Relaxed point defects in MgCdSe2 (P-4m2)

Each is one defect in a periodic cell, named by the atoms that it adds and removes. Nearby atoms may have rearranged, and its site needn't be the most stable one. Unless it was free, the lattice is the bulk crystal's, which may come from another functional.

Li in place of one Mg atom (Cd12LiMg11Se24, charge +1), relaxed in r2SCAN+rVV10:
48
Lattice="-4.2623 -8.5247 -5.9813 4.2623 -8.5247 5.9813 -8.5247 4.2623 5.9813" pbc="T T T"
Cd -6.597 -6.439 -3.046
Se -2.277 -12.581 -1.484
Se -6.398 -8.522 -1.457
Se -6.306 -4.323 -1.495
Se -2.126 -8.578 -1.398
Se -2.083 -4.268 -1.356
Mg -8.432 -4.304 -0.064
Mg -4.346 -12.704 0.016
Mg -8.506 -8.535 -0.002
Mg -4.295 -8.455 -0.009
Mg -4.271 -4.274 0.026
Se -0.616 -15.219 0.842
Se -8.46 -2.119 1.344
Se -0.076 -10.809 1.404
Se -4.275 -10.57 1.416
Se -8.475 -6.391 1.399
Se -0.054 -2.229 1.404
Se -4.203 -2.109 1.377
Se 0.025 -6.529 1.486
Se -4.248 -6.374 1.457
Cd -10.684 -6.304 2.809
Cd -6.312 -2.132 2.94
Cd -6.381 -10.656 3
Cd -2.199 -10.675 3.017
Cd -6.389 -6.416 3.015
Cd -2.124 -6.382 3.025
Cd 2.139 -6.207 3.028
Cd -2.103 -2.164 3.007
Cd -10.117 -2.184 3.292
Se -6.425 -4.252 4.537
Se -6.291 -12.719 4.586
Se -6.392 -8.53 4.605
Se -2.021 -8.543 4.554
Se -2.206 -4.263 4.586
Se -6.393 -0.059 4.575
Se 2.43 -7.924 5.121
Mg -8.661 -8.574 5.778
Mg -4.183 -8.483 5.918
Mg -8.5 -4.372 6.011
Mg -4.33 -4.208 5.994
Li -8.193 3.909 5.964
Mg 0.015 -8.405 6.118
Mg -8.44 -0.1 6.096
Se -4.211 -6.372 7.394
Se -0.219 -6.281 7.445
Se -4.275 -2.109 7.448
Cd -6.381 -6.905 8.61
Cd -2.207 -6.353 9.164

Li in place of one Mg atom (Cd24LiMg23Se48, charge -1), relaxed in r2SCAN+rVV10:
96
Lattice="8.5247 0 -11.9627 4.2623 12.787 -5.9813 8.5247 4.2623 11.9627" pbc="T T T"
Cd 10.714 10.657 -14.988
Se 10.653 8.531 -13.386
Se 10.655 12.79 -13.398
Se 14.921 12.785 -13.397
Mg 8.527 8.528 -11.962
Mg 12.785 8.52 -11.969
Mg 8.538 12.787 -11.968
Mg 12.787 12.786 -11.984
Mg 8.528 4.235 -11.939
Se 8.526 2.106 -10.582
Se 8.521 6.398 -10.544
Se 12.782 6.388 -10.539
Se 8.516 10.656 -10.543
Se 12.784 10.656 -10.544
Se 17.055 14.91 -10.54
Cd 6.452 2.133 -9.011
Cd 10.595 2.131 -9.006
Cd 6.396 6.4 -8.963
Cd 10.645 6.387 -8.969
Cd 10.644 10.661 -8.978
Cd 14.915 10.659 -8.974
Cd 6.392 10.715 -8.936
Se 6.391 4.259 -7.407
Se 10.661 4.258 -7.401
Se 6.391 8.532 -7.41
Se 10.655 8.528 -7.406
Se 14.919 8.527 -7.403
Se 6.373 12.79 -7.365
Se 10.665 12.788 -7.402
Se 14.924 12.79 -7.403
Mg 4.266 4.258 -5.983
Mg 8.523 4.263 -5.988
Mg 12.785 4.259 -5.974
Mg 8.515 8.532 -5.983
Mg 12.785 8.521 -5.978
Mg 4.265 8.552 -5.957
Li 4.27 12.787 -5.978
Mg 8.499 12.786 -6.005
Mg 12.791 12.786 -5.98
Mg 17.062 12.794 -5.977
Se 4.255 2.131 -4.563
Se 8.523 2.128 -4.562
Se 4.259 6.387 -4.563
Se 8.522 6.394 -4.558
Se 12.794 6.394 -4.557
Se 4.261 10.679 -4.598
Se 8.517 10.657 -4.556
Se 12.787 10.655 -4.557
Se 17.049 10.657 -4.558
Se 12.785 14.917 -4.552
Se 17.054 14.92 -4.552
Cd 2.132 2.075 -2.956
Cd 6.384 2.126 -2.998
Cd 10.66 2.136 -2.997
Cd 2.135 6.391 -2.982
Cd 6.384 6.398 -2.991
Cd 10.66 6.389 -2.994
Cd 14.92 10.646 -2.98
Cd 6.334 10.654 -3.027
Cd 10.641 10.657 -2.996
Cd 14.93 14.921 -2.991
Cd 14.92 6.334 -2.949
Se 2.128 4.258 -1.429
Se 6.39 4.26 -1.424
Se 10.651 4.262 -1.42
Se 14.945 4.261 -1.378
Se 6.398 8.528 -1.42
Se 10.66 8.524 -1.422
Se 14.924 8.518 -1.424
Se 10.658 12.786 -1.419
Se 14.914 12.788 -1.42
Mg 4.251 4.249 -0.002
Mg 8.522 4.258 -0.001
Mg 12.816 4.259 -0.022
Mg 8.526 8.521 -0.001
Mg 12.799 8.514 0.001
Mg 8.515 12.787 -0.009
Mg 12.786 12.793 0.013
Se 4.253 2.126 1.427
Se 8.524 6.39 1.427
Se 12.791 6.388 1.426
Se 12.787 10.65 1.421
Se 8.525 10.654 1.421
Se 12.784 14.913 1.436
Cd 6.377 2.131 2.987
Cd 6.389 6.389 2.993
Cd 10.669 6.39 2.991
Cd 10.658 10.668 2.998
Cd 10.654 14.975 3.031
Se 6.397 4.261 4.565
Se 10.653 4.263 4.567
Se 10.652 8.526 4.559
Se 10.66 12.793 4.558
Mg 8.527 4.259 6.003
Mg 8.526 8.515 5.995
Se 8.523 6.394 7.415
